Relaxed structures from a DFT study of the reaction Al(CH3)3(g) → Al(CH3)2* + CH3* (dissociative adsorption; Al(CH3)2 goes to the As atom and CH3 to the In atom) at two bonded surface atoms (bare In and bare As) on clean InAs(110)

They can include metastable forms and reference structures, such as a clean host or a free molecule. Learned potentials proposed many of the starting structures, and made any amorphous part.

A slab (As30H12In30), relaxed in r2SCAN+rVV10 with the first 24 atoms held:
72
Lattice="12.9031 0 0 0 12.1652 0 0 0 27.5" pbc="T T F"
H 0 1.01 6
H 4.301 1.01 6
H 8.602 1.01 6
H 0 7.093 6
H 4.301 7.093 6
H 8.602 7.093 6
H 2.151 3.679 6.18
H 6.452 3.679 6.18
H 10.753 3.679 6.18
H 2.151 9.761 6.18
H 6.452 9.761 6.18
H 10.753 9.761 6.18
In 0 0 7.429
In 4.301 0 7.429
In 8.602 0 7.429
As 2.151 4.562 7.429
As 6.452 4.562 7.429
As 10.753 4.562 7.429
In 0 6.083 7.429
In 4.301 6.083 7.429
In 8.602 6.083 7.429
As 2.151 10.645 7.429
As 6.452 10.645 7.429
As 10.753 10.645 7.429
In 2.151 2.951 9.537
In 6.451 2.952 9.538
In 10.753 2.951 9.537
In 2.151 9.034 9.537
In 6.451 9.034 9.538
In 10.753 9.034 9.537
As 0 1.428 9.605
As 4.301 1.428 9.605
As 8.602 1.428 9.604
As 0 7.511 9.605
As 4.301 7.51 9.605
As 8.602 7.511 9.605
As 2.15 4.432 11.728
As 6.452 4.433 11.728
As 10.753 4.433 11.728
In 0 5.967 11.715
In 4.3 5.967 11.716
In 8.603 5.967 11.715
As 2.151 10.515 11.728
As 6.452 10.516 11.728
As 10.753 10.515 11.728
In 0 12.05 11.715
In 4.301 12.05 11.716
In 8.603 12.05 11.715
As -0.001 1.432 13.86
As 4.301 1.432 13.86
As 8.602 1.432 13.86
As -0.001 7.515 13.859
As 4.301 7.515 13.86
As 8.602 7.515 13.859
In 2.15 2.962 13.958
In 6.452 2.962 13.957
In 10.752 2.962 13.958
In 2.15 9.044 13.957
In 6.451 9.045 13.956
In 10.752 9.044 13.957
In 0 5.542 15.556
In 4.302 5.541 15.557
In 8.603 5.541 15.556
In 0 11.623 15.557
In 4.301 11.623 15.556
In 8.602 11.623 15.557
As 2.151 4.252 16.277
As 6.453 4.251 16.277
As 10.753 4.252 16.277
As 2.151 10.334 16.277
As 6.452 10.334 16.277
As 10.752 10.334 16.278

A slab (AlAs30C3H21In30), relaxed in r2SCAN+rVV10 with the first 24 atoms held:
85
Lattice="12.9031 0 0 0 12.1652 0 0 0 27.5" pbc="T T F"
H 0 1.01 6
H 4.301 1.01 6
H 8.602 1.01 6
H 0 7.093 6
H 4.301 7.093 6
H 8.602 7.093 6
H 2.151 3.679 6.18
H 6.452 3.679 6.18
H 10.753 3.679 6.18
H 2.151 9.761 6.18
H 6.452 9.761 6.18
H 10.753 9.761 6.18
In 0 0 7.429
In 4.301 0 7.429
In 8.602 0 7.429
As 2.151 4.562 7.429
As 6.452 4.562 7.429
As 10.753 4.562 7.429
In 0 6.083 7.429
In 4.301 6.083 7.429
In 8.602 6.083 7.429
As 2.151 10.645 7.429
As 6.452 10.645 7.429
As 10.753 10.645 7.429
In 2.15 2.946 9.53
In 6.453 2.949 9.537
In 10.753 2.95 9.536
In 2.151 9.033 9.537
In 6.455 9.038 9.541
In 10.747 9.036 9.542
As -0.001 1.426 9.601
As 4.302 1.425 9.606
As 8.604 1.426 9.608
As 4.304 7.513 9.602
As 8.601 7.508 9.606
As 12.9 7.514 9.602
As 2.149 4.448 11.712
As 6.46 4.429 11.733
As 10.747 4.434 11.73
In 4.314 5.964 11.707
In 8.603 5.979 11.728
In 12.892 5.971 11.711
As 2.15 10.508 11.728
As 6.457 10.517 11.734
As 10.746 10.514 11.737
In 4.301 12.038 11.712
In 12.9 12.037 11.703
In 8.603 12.057 11.728
As 12.893 1.39 13.838
As 0 7.539 13.846
As 4.308 7.535 13.834
As 4.299 1.4 13.855
As 8.602 1.433 13.881
In 2.139 2.911 13.878
In 10.77 2.946 13.946
As 8.609 7.539 13.868
In 6.437 2.945 13.953
In 2.156 9.073 13.982
In 6.454 9.075 13.984
In 10.76 9.087 13.997
In 4.407 5.599 15.546
In 8.601 5.555 15.544
In 12.807 5.6 15.556
In 8.6 11.634 15.599
In 0.003 11.724 15.735
In 4.289 11.691 15.699
As 2.157 4.387 16.113
As 6.475 4.235 16.292
As 10.732 4.237 16.285
As 2.15 10.31 16.283
As 6.451 10.346 16.308
As 10.749 10.355 16.324
H 1.144 1.286 16.64
H 4.05 1.732 16.796
H 12.595 1.974 17.468
C 0.676 1.524 17.603
C 3.834 1.684 17.874
H 3.618 0.65 18.174
Al 2.171 2.761 18.16
H 0.65 0.654 18.265
H 4.743 2.005 18.386
C 1.97 3.92 19.725
H 1.031 4.48 19.707
H 2.782 4.651 19.794
H 1.982 3.344 20.656

A slab (AlAs30C3H21In30), relaxed in r2SCAN+rVV10 with the first 24 atoms held:
85
Lattice="12.9031 0 0 0 12.1652 0 0 0 27.5" pbc="T T F"
H 0 1.01 6
H 4.301 1.01 6
H 8.602 1.01 6
H 0 7.093 6
H 4.301 7.093 6
H 8.602 7.093 6
H 2.151 3.679 6.18
H 6.452 3.679 6.18
H 10.753 3.679 6.18
H 2.151 9.761 6.18
H 6.452 9.761 6.18
H 10.753 9.761 6.18
In 0 0 7.429
In 4.301 0 7.429
In 8.602 0 7.429
As 2.151 4.562 7.429
As 6.452 4.562 7.429
As 10.753 4.562 7.429
In 0 6.083 7.429
In 4.301 6.083 7.429
In 8.602 6.083 7.429
As 2.151 10.645 7.429
As 6.452 10.645 7.429
As 10.753 10.645 7.429
In 2.152 2.947 9.53
In 6.453 2.954 9.541
In 10.75 2.951 9.538
In 2.149 9.034 9.539
In 6.45 9.034 9.538
In 10.751 9.029 9.534
As 4.304 1.427 9.606
As 8.601 1.426 9.606
As 12.902 1.427 9.605
As 0 7.51 9.603
As 4.3 7.511 9.605
As 8.599 7.51 9.606
As 6.453 4.439 11.732
As 10.746 4.437 11.726
As 2.149 4.455 11.704
In 4.31 5.979 11.724
In 8.601 5.978 11.726
In 12.89 5.973 11.718
As 2.154 10.514 11.734
As 6.455 10.509 11.734
As 10.747 10.5 11.731
In 4.308 12.046 11.715
In 8.603 12.046 11.716
In 12.894 12.032 11.704
As 4.305 1.447 13.849
As 12.861 1.416 13.845
As 8.603 1.434 13.853
In 2.111 2.908 13.856
As 0.011 7.495 13.859
As 4.3 7.519 13.869
As 8.607 7.515 13.88
In 6.463 2.973 13.965
In 10.741 2.987 13.965
In 2.142 9.046 13.968
In 6.453 9.046 13.971
In 10.769 9.034 13.967
In 8.637 5.539 15.582
In 4.345 5.555 15.581
In 4.299 11.648 15.554
In 8.596 11.631 15.554
In 12.892 11.628 15.562
In 0.01 5.652 15.712
As 2.197 4.178 16.18
As 6.483 4.247 16.291
As 10.78 4.235 16.287
As 10.744 10.338 16.283
As 2.151 10.362 16.28
As 6.442 10.351 16.285
H 0.225 8.012 17.064
H 3.547 7.551 17.252
C 0.159 7.171 17.757
H 12.012 6.913 17.913
Al 1.726 5.899 18.168
C 3.407 6.935 18.151
H 4.296 6.311 18.301
H 0.46 7.616 18.724
H 3.418 7.659 18.976
H 0.335 4.134 19.41
C 1.236 4.711 19.637
H 2.029 3.995 19.867
H 1.033 5.278 20.552

A slab (AlAs30C3H21In30), relaxed in r2SCAN+rVV10 with the first 24 atoms held:
85
Lattice="12.9031 0 0 0 12.1652 0 0 0 27.5" pbc="T T F"
H 0 1.01 6
H 4.301 1.01 6
H 8.602 1.01 6
H 0 7.093 6
H 4.301 7.093 6
H 8.602 7.093 6
H 2.151 3.679 6.18
H 6.452 3.679 6.18
H 10.753 3.679 6.18
H 2.151 9.761 6.18
H 6.452 9.761 6.18
H 10.753 9.761 6.18
In 0 0 7.429
In 4.301 0 7.429
In 8.602 0 7.429
As 2.151 4.562 7.429
As 6.452 4.562 7.429
As 10.753 4.562 7.429
In 0 6.083 7.429
In 4.301 6.083 7.429
In 8.602 6.083 7.429
As 2.151 10.645 7.429
As 6.452 10.645 7.429
As 10.753 10.645 7.429
In 2.149 2.948 9.531
In 6.453 2.952 9.538
In 10.751 2.954 9.54
In 2.152 9.034 9.539
In 6.452 9.029 9.534
In 10.754 9.033 9.537
As 4.301 1.427 9.605
As 8.602 1.427 9.605
As 12.9 1.427 9.606
As 0.001 7.51 9.605
As 4.301 7.509 9.604
As 8.604 7.51 9.606
As 6.455 4.436 11.726
As 10.749 4.439 11.731
As 2.151 4.454 11.708
In 4.312 5.973 11.721
In 8.6 5.977 11.725
In 12.893 5.978 11.725
As 2.147 10.514 11.733
As 6.457 10.502 11.73
As 10.749 10.509 11.732
In 4.309 12.032 11.704
In 8.602 12.047 11.715
In 12.896 12.046 11.715
As 4.342 1.415 13.846
As 12.898 1.446 13.85
As 8.602 1.433 13.852
In 2.189 2.907 13.861
As 4.29 7.499 13.86
As 8.593 7.512 13.88
As 12.9 7.522 13.869
In 6.463 2.985 13.964
In 10.742 2.972 13.962
In 2.156 9.047 13.967
In 6.434 9.036 13.965
In 10.745 9.044 13.968
In 8.569 5.535 15.582
In 12.86 5.559 15.581
In 4.306 11.627 15.564
In 8.601 11.631 15.553
In 12.892 11.644 15.55
In 4.3 5.655 15.71
As 2.108 4.188 16.178
As 6.427 4.231 16.285
As 10.725 4.246 16.29
As 6.455 10.337 16.283
As 10.753 10.346 16.283
As 2.14 10.366 16.277
H 3.893 8.074 17.106
H 0.766 7.521 17.297
H 5.207 7.042 17.715
C 4.125 7.202 17.72
Al 2.608 5.881 18.173
C 0.922 6.907 18.195
H 0.04 6.275 18.355
H 3.944 7.537 18.758
H 0.918 7.63 19.021
H 4.05 4.115 19.353
C 3.15 4.68 19.614
H 2.371 3.954 19.856
H 3.375 5.236 20.531
